Relaxed crystal structures

HoTa3O9 (P21/m), relaxed in r2SCANh:
{"group": "P2_1/m", "cell": {"a": 5.223, "b": 7.416, "c": 8.199, "beta": 92.51}, "sites": [["Ho", "2e", 0.0334, 0.25, 0.4346], ["Ta", "2a", 0, 0, 0], ["Ta", "4f", 0.4718, 0.0077, 0.6974], ["O", "2e", 0.1014, 0.25, 0.9783], ["O", "2e", 0.3328, 0.25, 0.653], ["O", "2e", 0.4211, 0.25, 0.3129], ["O", "4f", 0.1462, 0.5653, 0.7836], ["O", "4f", 0.2579, 0.5436, 0.4669], ["O", "4f", 0.327, 0.557, 0.1192]]}

RuTe2 (Pnnm), relaxed in r2SCANh:
{"group": "Pnnm", "cell": {"a": 5.305, "b": 6.416, "c": 4.027}, "sites": [["Ru", "2a", 0, 0, 0], ["Te", "4g", 0.2182, 0.368, 0]]}

Ba2Ta2O7 (Cmcm), relaxed in r2SCANh:
{"group": "Cmcm", "cell": {"a": 4.033, "b": 27.343, "c": 5.871}, "sites": [["Ba", "4c", 0, 0.2959, 0.25], ["Ba", "4c", 0, 0.5527, 0.25], ["Ta", "4c", 0, 0.1612, 0.25], ["Ta", "4c", 0, 0.9436, 0.25], ["O", "4a", 0, 0, 0], ["O", "4c", 0, 0.4502, 0.25], ["O", "4c", 0, 0.6516, 0.25], ["O", "8f", 0, 0.101, 0.5023], ["O", "8f", 0, 0.2068, 0.0224]]}

Ba4Ta2O9 (P63/m), relaxed in r2SCANh:
{"group": "P6_3/m", "cell": {"a": 6.085, "c": 16.508}, "sites": [["Ba", "2a", 0, 0, 0.25], ["Ba", "2b", 0, 0, 0], ["Ba", "4f", "1/3", "2/3", 0.1337], ["Ta", "4f", "1/3", "2/3", 0.6596], ["O", "6h", 0.4743, 0.0466, 0.25], ["O", "12i", 0.1093, 0.3565, 0.6085]]}

Ba4Ta2O9 (P-62m), relaxed in r2SCANh:
{"group": "P-62m", "cell": {"a": 10.297, "c": 8.469}, "sites": [["Ba", "3f", 0.3522, 0, 0], ["Ba", "3g", 0.3193, 0, 0.5], ["Ba", "6i", 0.6674, 0, 0.2384], ["Ta", "2e", 0, 0, 0.3196], ["Ta", "4h", "1/3", "2/3", 0.1791], ["O", "3g", 0.8477, 0, 0.5], ["O", "6i", 0.1623, 0, 0.22], ["O", "6j", 0.1883, 0.6796, 0], ["O", "12l", 0.4872, 0.6516, 0.2779]]}

Ba4Ta2O9 (P-6), relaxed in r2SCANh:
{"group": "P-6", "cell": {"a": 10.349, "c": 8.401}, "sites": [["Ba", "3j", 0.3522, 0.0005, 0], ["Ba", "3k", 0.3232, 0.0047, 0.5], ["Ba", "6l", 0.67, -0.0038, 0.237], ["Ta", "2g", 0, 0, 0.3193], ["Ta", "2h", "1/3", "2/3", 0.1808], ["Ta", "2i", "2/3", "1/3", 0.1805], ["O", "3k", 0.8452, 0.9906, 0.5], ["O", "6l", 0.173, 0.0245, 0.2188], ["O", "3j", 0.1799, 0.6589, 0], ["O", "3j", 0.5054, 0.3056, 0], ["O", "6l", 0.5083, 0.6956, 0.2792], ["O", "6l", 0.8477, 0.3807, 0.28]]}
